Relaxed structures from a DFT study of Pd on Si's site paired with one Si vacancy in Pd2Si (P-62m)

They can include metastable forms and reference structures, such as a clean host or a free molecule. Learned potentials proposed many of the starting structures, and made any amorphous part.

A periodic cell (Pd145Si70), relaxed in r2SCAN:
215
Lattice="6.4714 -11.2088 0 -6.4714 -11.2088 0 0 0 -21.0072" pbc="T T T"
Si 0.023 -18.666 -20.958
Pd 1.519 -16.745 -20.982
Pd -2.394 -15.306 -21
Pd -1.695 -11.176 -20.968
Pd -5.606 -9.736 -20.984
Pd 0.896 -9.748 -21.003
Si -0.017 -7.504 -20.96
Pd -2.434 -7.109 -20.979
Si 0.002 -3.763 -21
Pd 0.811 -1.499 -20.956
Si -3.25 -13.061 -20.893
Pd -0.704 -16.783 -19.258
Pd 2.029 -14.553 -19.256
Pd -1.228 -13.428 -19.27
Pd 5.126 -13.378 -19.254
Pd -3.924 -11.192 -19.262
Si 0.043 -11.206 -19.258
Pd 2.587 -11.209 -19.258
Si 6.43 -11.201 -19.257
Pd 5.134 -9.026 -19.256
Pd 2.055 -7.872 -19.261
Pd -0.707 -5.636 -19.26
Si 3.243 -5.63 -19.274
Pd 1.907 -3.447 -19.278
Pd 1.901 -18.969 -19.246
Si 3.23 -16.791 -19.246
Pd -1.23 -8.987 -19.247
Si -0.02 -14.916 -17.553
Si -3.245 -9.357 -17.594
Si 0.021 -3.744 -17.564
Pd 0.823 -20.911 -17.544
Si 0.002 -18.655 -17.509
Pd -2.353 -18.269 -17.483
Pd 1.501 -16.771 -17.504
Pd -2.434 -15.303 -17.533
Si 3.256 -13.074 -17.486
Pd -5.592 -12.675 -17.537
Pd 0.889 -12.669 -17.519
Pd -1.698 -11.238 -17.534
Pd 4.772 -11.216 -17.46
Pd 0.858 -9.726 -17.487
Si 3.248 -9.334 -17.467
Si -0.015 -7.497 -17.512
Pd -2.397 -7.112 -17.514
Pd 1.521 -5.662 -17.548
Pd -2.346 -4.118 -17.496
Si -3.24 -13.061 -17.346
Pd -1.266 -20.193 -15.767
Pd 1.939 -18.994 -15.781
Si -3.256 -16.76 -15.758
Pd 2.002 -14.586 -15.782
Pd -1.18 -13.495 -15.811
Si -6.407 -11.22 -15.755
Si -0.038 -11.23 -15.754
Pd 2.558 -11.196 -15.762
Pd -3.897 -11.047 -15.818
Pd 1.978 -7.823 -15.771
Pd -0.69 -5.656 -15.787
Si -3.233 -5.608 -15.776
Pd 1.812 -3.46 -15.811
Pd -0.73 -16.676 -15.733
Pd -1.349 -9.081 -15.729
Pd -1.148 -2.232 -15.729
Pd 0.835 -20.907 -14.051
Si -0.024 -14.94 -14.068
Si 3.271 -13.084 -14.063
Pd 0.887 -12.68 -14.067
Si -3.224 -9.342 -14.058
Si 0.007 -3.723 -14.06
Si 0 -18.64 -14.048
Pd -2.379 -18.267 -14.041
Pd 1.528 -16.771 -14.025
Pd -2.495 -15.204 -13.961
Pd -5.459 -12.662 -13.957
Pd -1.763 -11.348 -13.966
Pd 4.787 -11.207 -14.044
Pd 0.859 -9.738 -14.027
Si 3.248 -9.337 -14.018
Si -0.028 -7.5 -14.043
Pd -2.403 -7.083 -14.008
Pd 1.507 -5.652 -14.048
Pd -2.358 -4.136 -14.031
Si -3.239 -13.063 -12.972
Pd -1.267 -20.203 -12.319
Pd 1.882 -18.975 -12.271
Pd -0.693 -16.815 -12.309
Si 3.229 -16.784 -12.26
Pd 2.031 -14.533 -12.261
Pd 5.149 -13.391 -12.294
Pd 2.563 -11.269 -12.308
Si -6.446 -11.205 -12.26
Si 0.004 -11.242 -12.266
Pd -1.249 -8.99 -12.307
Pd 1.983 -7.814 -12.304
Si 3.213 -5.593 -12.259
Pd -0.953 -13.609 -12.245
Pd -3.889 -10.804 -12.232
Pd -0.686 -5.624 -12.246
Pd 1.631 -3.582 -12.236
Si 0.011 -18.639 -10.57
Pd -3.24 -13.074 -10.641
Pd 0.914 -9.727 -10.566
Si 3.247 -9.336 -10.557
Si -0.033 -7.5 -10.602
Pd 0.788 -20.911 -10.488
Pd 1.513 -16.731 -10.522
Si 3.254 -13.07 -10.517
Pd 4.74 -11.158 -10.528
Pd -2.439 -7.106 -10.528
Pd 4.112 -7.126 -10.543
Pd 1.525 -5.706 -10.457
Pd -2.354 -4.134 -10.477
Pd -2.337 -15.493 -10.43
Si -0.01 -14.907 -10.358
Pd 0.905 -12.636 -10.448
Pd -1.592 -11.069 -10.425
Si -0.002 -3.772 -10.378
Pd 0.659 -1.468 -10.413
Si -3.256 -9.341 -10.273
Pd 1.817 -18.949 -8.795
Pd -3.987 -11.115 -8.756
Pd -1.071 -8.821 -8.79
Pd -1.239 -20.192 -8.661
Pd -0.673 -16.977 -8.724
Pd 1.988 -14.573 -8.729
Pd -1.13 -13.407 -8.673
Pd 4.955 -13.317 -8.706
Si 0.048 -11.145 -8.704
Pd 2.594 -11.132 -8.713
Si 6.424 -11.126 -8.701
Pd 2.078 -7.899 -8.728
Pd -0.738 -5.707 -8.712
Si 3.252 -5.697 -8.715
Si -3.246 -5.649 -8.722
Pd 1.846 -3.535 -8.726
Si -3.231 -13.02 -7.396
Pd 0.791 -1.519 -7.128
Si 0.025 -18.712 -7.021
Pd 1.521 -16.743 -7.011
Pd -2.412 -15.299 -7.036
Si -0.016 -14.903 -6.963
Pd -1.744 -11.045 -7.021
Pd 0.897 -9.733 -6.97
Si -0.061 -7.48 -7.018
Pd 1.515 -5.693 -6.977
Pd -2.364 -4.151 -6.971
Si 0 -3.797 -7.019
Pd -2.354 -18.298 -6.889
Si 3.264 -13.073 -6.884
Pd 0.911 -12.658 -6.939
Pd 4.769 -11.177 -6.89
Pd -5.451 -9.739 -6.881
Si 3.259 -9.322 -6.916
Pd -2.526 -7.228 -6.937
Pd -3.876 -11.703 -5.357
Pd -1.287 -13.376 -5.256
Pd 1.829 -3.446 -5.269
Pd -1.166 -20.205 -5.163
Pd 1.661 -18.819 -5.221
Si -3.251 -16.768 -5.231
Si 3.22 -16.834 -5.224
Pd -0.684 -16.673 -5.237
Pd 1.999 -14.59 -5.216
Si -6.388 -11.265 -5.235
Si -0.045 -11.186 -5.227
Pd 2.546 -11.179 -5.178
Si -3.289 -9.414 -5.24
Pd -1.013 -8.84 -5.229
Pd 1.979 -7.837 -5.184
Pd -0.72 -5.696 -5.225
Pd -1.191 -2.257 -5.24
Pd -1.827 -11.024 -3.551
Pd -5.335 -9.788 -3.574
Pd -2.34 -18.268 -3.5
Pd -2.429 -15.289 -3.487
Si -0.046 -14.912 -3.472
Si 3.242 -13.084 -3.481
Pd 0.833 -12.692 -3.486
Pd 4.788 -11.228 -3.5
Si 3.272 -9.328 -3.482
Pd -2.516 -7.224 -3.521
Pd 1.511 -5.626 -3.47
Pd -2.356 -4.138 -3.486
Si 0.012 -3.765 -3.451
Si 0.039 -18.713 -3.412
Pd 1.511 -16.748 -3.443
Si -3.211 -13.034 -3.428
Pd 0.868 -9.74 -3.442
Si -0.057 -7.479 -3.409
Pd 0.862 -1.507 -3.447
Pd -1.139 -20.201 -1.819
Pd -1.355 -13.318 -1.764
Si -6.401 -11.185 -1.772
Si -0.065 -11.182 -1.772
Pd 2.56 -11.215 -1.772
Si -3.24 -5.651 -1.758
Pd -0.732 -5.724 -1.758
Pd 1.82 -18.958 -1.686
Si -3.235 -16.808 -1.741
Pd -0.7 -16.742 -1.731
Pd 2 -14.576 -1.744
Pd -1.19 -8.93 -1.68
Pd 2.008 -7.828 -1.744
Pd 1.928 -3.42 -1.697
Pd -1.252 -2.222 -1.743
Pd -3.898 -11.377 -1.648
Si -3.246 -9.353 -0.184
Pd 4.77 -11.191 -0.056
Pd -2.338 -18.304 -0.029
Si -0.014 -14.909 -0.014
Si 3.248 -13.073 -0.041
Pd 0.86 -12.68 -0.03
Si 3.259 -9.341 -0.04
Pd 1.507 -5.656 0.001
Pd -2.356 -4.136 -0.015

A periodic cell (Pd145Si70), relaxed in r2SCAN:
215
Lattice="6.4714 -11.2088 0 -6.4714 -11.2088 0 0 0 -21.0072" pbc="T T T"
Pd 1.537 -16.841 -20.997
Pd -2.409 -15.327 -20.997
Si 0.001 -14.945 -20.985
Pd 0.875 -12.667 -20.996
Pd 0.723 -9.562 -20.977
Pd -2.17 -7.053 -20.977
Pd 1.45 -5.802 -20.977
Si 0.001 -7.473 -19.361
Pd -1.245 -20.185 -19.283
Pd -0.684 -16.797 -19.275
Pd 1.947 -14.612 -19.275
Pd -1.26 -13.427 -19.274
Pd 5.161 -13.404 -19.282
Pd -3.914 -11.247 -19.282
Si -0.021 -11.166 -19.27
Pd 2.515 -11.109 -19.266
Pd -1.601 -9.185 -19.275
Pd 2.285 -8.003 -19.275
Pd -4.406 -7.832 -19.266
Si -3.186 -5.607 -19.27
Si 3.211 -5.645 -19.27
Pd -0.681 -5.23 -19.275
Pd 1.894 -3.477 -19.265
Si 0.001 0 -19.283
Pd 0.703 -9.548 -17.553
Pd -2.148 -7.043 -17.553
Pd 1.448 -5.827 -17.553
Si 0.033 -18.691 -17.533
Pd -2.324 -18.275 -17.5
Pd 1.549 -16.831 -17.546
Pd -2.406 -15.344 -17.545
Pd 4.047 -15.294 -17.5
Si 0.001 -14.945 -17.537
Si -3.259 -13.1 -17.533
Si 3.229 -13.045 -17.533
Pd 0.86 -12.661 -17.545
Pd -1.72 -11.267 -17.5
Pd 4.76 -11.195 -17.535
Pd -5.603 -9.734 -17.535
Si -3.222 -9.306 -17.458
Si 3.2 -9.347 -17.459
Si 0.024 -3.765 -17.459
Pd 0.845 -1.49 -17.535
Pd -1.26 -20.222 -15.757
Pd -0.673 -16.783 -15.822
Pd 1.929 -14.611 -15.822
Pd -1.253 -13.443 -15.822
Pd 5.201 -13.399 -15.758
Pd -3.939 -11.215 -15.757
Pd 2.524 -11.154 -15.829
Si -0.004 -11.122 -15.794
Pd -4.45 -7.816 -15.829
Si 3.164 -5.652 -15.794
Si -3.158 -5.643 -15.794
Pd 1.929 -3.446 -15.829
Si 0.001 0 -15.772
Pd -1.536 -9.107 -15.713
Pd 2.186 -7.987 -15.713
Pd -0.646 -5.325 -15.713
Si 0.033 -18.681 -14.06
Pd 1.504 -16.808 -14.074
Pd -2.364 -15.316 -14.074
Si 0.001 -14.945 -14.087
Si -3.251 -13.105 -14.06
Si 3.221 -13.05 -14.06
Pd 0.862 -12.712 -14.074
Pd -2.282 -18.217 -14.012
Pd 3.976 -15.286 -14.012
Pd -1.691 -11.332 -14.012
Pd 4.75 -11.203 -14.013
Pd -5.604 -9.721 -14.013
Si -3.242 -9.37 -14.015
Si 3.266 -9.333 -14.014
Pd 0.001 -7.473 -13.951
Si -0.021 -3.716 -14.015
Pd 0.856 -1.495 -14.013
Pd 0.896 -9.889 -13.929
Pd -2.54 -7.04 -13.93
Pd 1.646 -5.489 -13.93
Pd -1.275 -20.207 -12.258
Pd -3.918 -11.21 -12.258
Pd -1.276 -2.211 -12.258
Si 0.001 0 -12.256
Pd 1.765 -18.933 -12.212
Si -3.138 -16.763 -12.228
Si 3.145 -16.755 -12.228
Pd -0.644 -16.672 -12.22
Pd 1.82 -14.639 -12.22
Pd -4.335 -14.48 -12.212
Pd -1.173 -13.523 -12.22
Pd 2.572 -11.423 -12.212
Si -0.004 -11.318 -12.228
Pd -1.561 -9.222 -12.248
Pd 2.297 -7.951 -12.248
Pd -0.733 -5.245 -12.248
Si 0.001 -7.472 -11.587
Pd 0.786 -9.636 -10.604
Pd -2.265 -7.071 -10.604
Pd 1.482 -5.711 -10.604
Pd -2.299 -18.261 -10.467
Pd 4.023 -15.279 -10.467
Pd -1.721 -11.295 -10.467
Pd 4.772 -11.196 -10.487
Pd -5.609 -9.743 -10.487
Si -3.232 -9.353 -10.475
Si 3.246 -9.333 -10.474
Si -0.01 -3.732 -10.474
Pd 0.84 -1.479 -10.486
Si 0.037 -18.693 -10.399
Pd 1.53 -16.816 -10.401
Pd -2.384 -15.334 -10.401
Si 0.001 -14.945 -10.404
Si -3.263 -13.102 -10.399
Si 3.229 -13.04 -10.399
Pd 0.856 -12.685 -10.401
Si -0.012 -11.124 -8.756
Pd 2.523 -11.035 -8.779
Pd -4.346 -7.876 -8.779
Si 3.17 -5.658 -8.756
Si -3.155 -5.636 -8.756
Pd 1.826 -3.507 -8.779
Pd -1.256 -20.206 -8.721
Pd -0.691 -16.808 -8.692
Pd 1.96 -14.613 -8.692
Pd -1.267 -13.414 -8.691
Pd 5.186 -13.404 -8.721
Pd -3.926 -11.226 -8.721
Pd -1.408 -9.056 -8.733
Pd 2.077 -7.901 -8.732
Pd -0.666 -5.461 -8.732
Si 0.001 0 -8.725
Si 0.001 -7.473 -7.127
Si 0.017 -18.689 -6.967
Pd -2.346 -18.279 -6.961
Pd 1.547 -16.866 -7.031
Pd -2.435 -15.324 -7.031
Pd 4.062 -15.31 -6.961
Si 0.001 -14.945 -7.047
Si -3.249 -13.087 -6.968
Si 3.235 -13.06 -6.968
Pd 0.891 -12.646 -7.031
Pd -1.713 -11.245 -6.961
Pd 4.74 -11.191 -6.996
Pd -5.589 -9.717 -6.995
Pd 0.802 -9.694 -6.982
Si -3.201 -9.338 -6.957
Si 3.218 -9.313 -6.957
Pd -2.323 -7.056 -6.982
Pd 1.524 -5.668 -6.982
Si -0.014 -3.767 -6.957
Pd 0.852 -1.509 -6.996
Pd -0.664 -16.694 -5.273
Pd 1.848 -14.647 -5.273
Pd -1.18 -13.495 -5.273
Pd -1.237 -20.213 -5.246
Si -3.224 -16.803 -5.247
Si 3.222 -16.809 -5.247
Pd 5.181 -13.383 -5.246
Pd -3.942 -11.24 -5.246
Si 0.005 -11.224 -5.247
Pd 2.534 -11.148 -5.247
Pd -1.337 -9.03 -5.229
Pd 2.019 -7.854 -5.229
Pd -4.448 -7.828 -5.246
Pd -0.678 -5.535 -5.23
Pd 1.918 -3.442 -5.247
Si 0.001 0 -5.248
Si 0.032 -18.688 -3.497
Pd -2.304 -18.253 -3.528
Pd 1.527 -16.846 -3.485
Pd -2.408 -15.316 -3.485
Pd 4.018 -15.288 -3.528
Si 0.001 -14.945 -3.477
Si -3.256 -13.101 -3.496
Si 3.227 -13.047 -3.497
Pd 0.884 -12.673 -3.485
Pd -1.711 -11.295 -3.528
Pd 4.742 -11.19 -3.497
Pd -5.589 -9.72 -3.497
Pd 0.807 -9.712 -3.503
Si -3.208 -9.355 -3.546
Si 3.236 -9.311 -3.545
Pd -2.342 -7.051 -3.503
Pd 1.537 -5.654 -3.503
Si -0.025 -3.752 -3.546
Pd 0.85 -1.507 -3.497
Si 0.001 -7.473 -3.279
Pd -1.253 -20.209 -1.774
Pd 5.187 -13.399 -1.775
Pd -3.931 -11.227 -1.775
Pd -1.422 -9.081 -1.825
Pd 2.104 -7.9 -1.825
Pd -0.68 -5.436 -1.825
Si 0.001 0 -1.759
Pd -0.673 -16.742 -1.744
Pd 1.895 -14.63 -1.744
Pd -1.218 -13.462 -1.744
Si 0.001 -11.174 -1.734
Pd 2.507 -11.103 -1.723
Pd -4.396 -7.828 -1.724
Si -3.204 -5.622 -1.734
Si 3.206 -5.622 -1.734
Pd 1.892 -3.487 -1.724
Pd -2.326 -18.27 -0.054
Pd 4.044 -15.298 -0.054
Pd -1.715 -11.267 -0.053
Si -3.213 -9.313 -0.093
Si 3.201 -9.336 -0.093
Si 0.015 -3.769 -0.093
Si 0.03 -18.694 -0.025
Si -3.26 -13.096 -0.025
Si 3.233 -13.046 -0.025
Pd 4.75 -11.19 -0.013
Pd -5.593 -9.727 -0.013
Pd 0.846 -1.501 -0.013

A periodic cell (Pd145Si70), relaxed in r2SCAN:
215
Lattice="6.4714 -11.2088 0 -6.4714 -11.2088 0 0 0 -21.0072" pbc="T T T"
Pd 0.778 -9.628 -20.917
Si 3.226 -9.336 -20.904
Pd -2.237 -7.07 -20.916
Pd 1.475 -5.713 -20.915
Si 0.037 -7.477 -19.992
Pd 1.833 -14.653 -19.351
Pd 2.573 -11.398 -19.355
Pd -1.162 -20.113 -19.321
Pd 1.857 -18.981 -19.319
Si -3.184 -16.815 -19.261
Si 3.17 -16.773 -19.281
Pd -0.669 -16.717 -19.345
Pd -4.434 -14.54 -19.295
Pd -1.176 -13.506 -19.332
Pd 5.155 -13.366 -19.252
Si 0.031 -11.289 -19.271
Pd -3.921 -11.203 -19.256
Si 6.436 -11.169 -19.253
Pd -1.516 -9.199 -19.231
Pd 2.249 -7.97 -19.174
Pd -0.736 -5.286 -19.236
Si -0.003 -18.717 -17.507
Pd -2.279 -18.222 -17.508
Pd 1.464 -16.825 -17.507
Pd -2.36 -15.292 -17.506
Pd 3.947 -15.244 -17.508
Si -0.001 -14.959 -17.506
Si -3.28 -13.101 -17.506
Si 3.273 -12.952 -17.507
Pd 0.894 -12.755 -17.507
Pd -1.695 -11.369 -17.508
Pd 4.734 -11.059 -17.508
Pd 0.932 -9.956 -17.509
Pd -5.602 -9.731 -17.508
Si -3.248 -9.369 -17.509
Pd 0.004 -7.509 -17.508
Pd -2.564 -7.033 -17.509
Pd 1.637 -5.477 -17.51
Si -0.03 -3.69 -17.509
Pd 0.835 -1.467 -17.507
Si -3.186 -16.816 -15.755
Pd 5.155 -13.366 -15.763
Pd -3.921 -11.202 -15.759
Si 6.435 -11.169 -15.762
Pd -1.517 -9.199 -15.785
Pd 2.25 -7.972 -15.842
Pd -0.735 -5.285 -15.78
Pd -1.162 -20.114 -15.694
Pd 1.86 -18.982 -15.696
Si 3.172 -16.774 -15.735
Pd -0.67 -16.719 -15.67
Pd 1.835 -14.653 -15.664
Pd -4.438 -14.543 -15.72
Pd -1.178 -13.504 -15.683
Pd 2.572 -11.396 -15.66
Si 0.031 -11.287 -15.745
Si 0.038 -7.477 -15.028
Pd 0.777 -9.627 -14.098
Si 3.226 -9.337 -14.11
Pd -2.234 -7.069 -14.098
Pd 1.473 -5.715 -14.099
Pd -2.36 -18.277 -13.97
Pd 4.047 -15.288 -13.976
Si -3.264 -13.09 -13.963
Pd -1.716 -11.265 -13.989
Pd 4.781 -11.171 -13.971
Pd -5.572 -9.757 -13.957
Si -3.208 -9.338 -13.995
Si -0.006 -3.737 -14.001
Pd 0.835 -1.478 -14.01
Si 0.018 -18.703 -13.928
Pd 1.537 -16.847 -13.9
Pd -2.419 -15.333 -13.923
Si -0.011 -14.962 -13.896
Si 3.235 -13.038 -13.897
Pd 0.847 -12.688 -13.879
Si -0.023 -11.119 -12.255
Pd 2.524 -11.004 -12.293
Pd -4.307 -7.889 -12.268
Si 3.157 -5.655 -12.255
Si -3.144 -5.642 -12.257
Pd 1.813 -3.502 -12.272
Pd -1.224 -20.177 -12.225
Pd -0.708 -16.822 -12.218
Pd 1.978 -14.623 -12.21
Pd -1.321 -13.392 -12.207
Pd 5.194 -13.406 -12.228
Pd -3.909 -11.277 -12.218
Si -6.453 -11.219 -12.226
Pd -1.403 -9.052 -12.224
Pd 2.057 -7.908 -12.231
Pd -0.659 -5.463 -12.229
Si 0.009 -7.476 -10.674
Si -0.005 -14.95 -10.565
Pd 0.883 -12.66 -10.556
Si 0.012 -18.697 -10.487
Pd -2.36 -18.283 -10.472
Pd 1.539 -16.865 -10.547
Pd -2.429 -15.328 -10.534
Pd 4.07 -15.314 -10.467
Si -3.248 -13.086 -10.46
Si 3.237 -13.058 -10.496
Pd -1.71 -11.231 -10.45
Pd 4.745 -11.187 -10.517
Pd -5.578 -9.726 -10.501
Pd 0.806 -9.699 -10.471
Si 3.219 -9.319 -10.471
Pd -2.312 -7.055 -10.461
Pd 1.519 -5.664 -10.465
Pd 0.848 -1.508 -10.482
Si -3.2 -9.332 -10.44
Si -0.009 -3.762 -10.443
Pd -1.242 -20.206 -8.759
Pd -0.671 -16.738 -8.781
Pd 1.868 -14.643 -8.789
Pd -1.196 -13.478 -8.781
Pd 2.544 -11.183 -8.765
Si 6.466 -11.203 -8.755
Pd -4.473 -7.818 -8.755
Si -3.217 -16.808 -8.745
Si 3.215 -16.801 -8.749
Pd 5.159 -13.378 -8.748
Pd -3.934 -11.24 -8.737
Si 0.012 -11.235 -8.747
Pd -1.312 -9.028 -8.705
Pd 2.019 -7.848 -8.718
Pd -0.688 -5.529 -8.704
Pd 1.939 -3.425 -8.742
Si 0.023 -18.692 -7.003
Pd -2.321 -18.274 -7.004
Pd 1.514 -16.832 -7.003
Pd -2.384 -15.316 -7.004
Pd 4.03 -15.288 -7.004
Si 0.004 -14.949 -7.004
Si -3.257 -13.093 -7.004
Si 3.237 -13.046 -7.004
Pd 0.884 -12.695 -7.004
Pd -1.711 -11.276 -7.004
Pd 4.753 -11.177 -7.004
Pd -5.594 -9.727 -7.004
Pd 0.847 -9.737 -7.004
Si -3.21 -9.352 -7.004
Si 3.236 -9.316 -7.004
Si 0.003 -7.478 -7.004
Pd -2.37 -7.065 -7.004
Pd 1.538 -5.63 -7.004
Si -0.025 -3.748 -7.004
Pd 0.831 -1.5 -7.004
Si -3.218 -16.808 -5.263
Si 3.216 -16.801 -5.259
Pd 5.16 -13.379 -5.26
Pd -3.934 -11.24 -5.271
Si 0.012 -11.235 -5.261
Si 6.467 -11.204 -5.254
Pd -1.312 -9.028 -5.303
Pd -4.472 -7.819 -5.253
Pd 2.018 -7.848 -5.29
Pd -0.688 -5.53 -5.304
Pd 1.938 -3.426 -5.266
Pd -1.242 -20.206 -5.249
Pd -0.671 -16.738 -5.227
Pd 1.87 -14.642 -5.219
Pd -1.197 -13.478 -5.227
Pd 2.544 -11.182 -5.243
Pd -1.71 -11.23 -3.558
Si -3.2 -9.333 -3.568
Si -0.009 -3.762 -3.564
Si 0.012 -18.697 -3.522
Pd -2.361 -18.283 -3.537
Pd 1.539 -16.865 -3.461
Pd -2.429 -15.328 -3.475
Pd 4.071 -15.315 -3.541
Si -3.248 -13.085 -3.548
Si 3.237 -13.058 -3.513
Pd 0.883 -12.66 -3.452
Pd 4.745 -11.188 -3.492
Pd -5.578 -9.727 -3.507
Pd 0.806 -9.698 -3.537
Si 3.219 -9.319 -3.537
Pd -2.311 -7.055 -3.546
Pd 1.519 -5.663 -3.543
Pd 0.848 -1.508 -3.526
Si -0.004 -14.95 -3.444
Si 0.009 -7.476 -3.336
Pd -1.224 -20.177 -1.783
Pd -0.708 -16.823 -1.791
Pd 1.978 -14.623 -1.799
Pd -1.321 -13.392 -1.802
Pd 5.193 -13.406 -1.78
Pd -3.909 -11.277 -1.79
Si -6.453 -11.219 -1.782
Si -0.023 -11.118 -1.753
Pd -1.402 -9.052 -1.783
Pd 2.057 -7.907 -1.777
Si 3.157 -5.656 -1.753
Si -3.144 -5.643 -1.751
Pd -0.659 -5.464 -1.778
Pd 2.525 -11.004 -1.715
Pd -4.308 -7.889 -1.74
Pd 1.814 -3.502 -1.736
Si 0.018 -18.703 -0.081
Pd 1.536 -16.847 -0.109
Pd -2.418 -15.333 -0.086
Si -0.011 -14.962 -0.114
Si 3.234 -13.038 -0.111
Pd 0.847 -12.688 -0.13
Pd -5.572 -9.758 -0.051
Pd -2.359 -18.277 -0.037
Pd 4.047 -15.287 -0.032
Si -3.264 -13.09 -0.046
Pd -1.716 -11.266 -0.019
Pd 4.781 -11.171 -0.036
Si -3.208 -9.339 -0.013
Si -0.006 -3.737 -0.007
Pd 0.835 -1.478 0.002
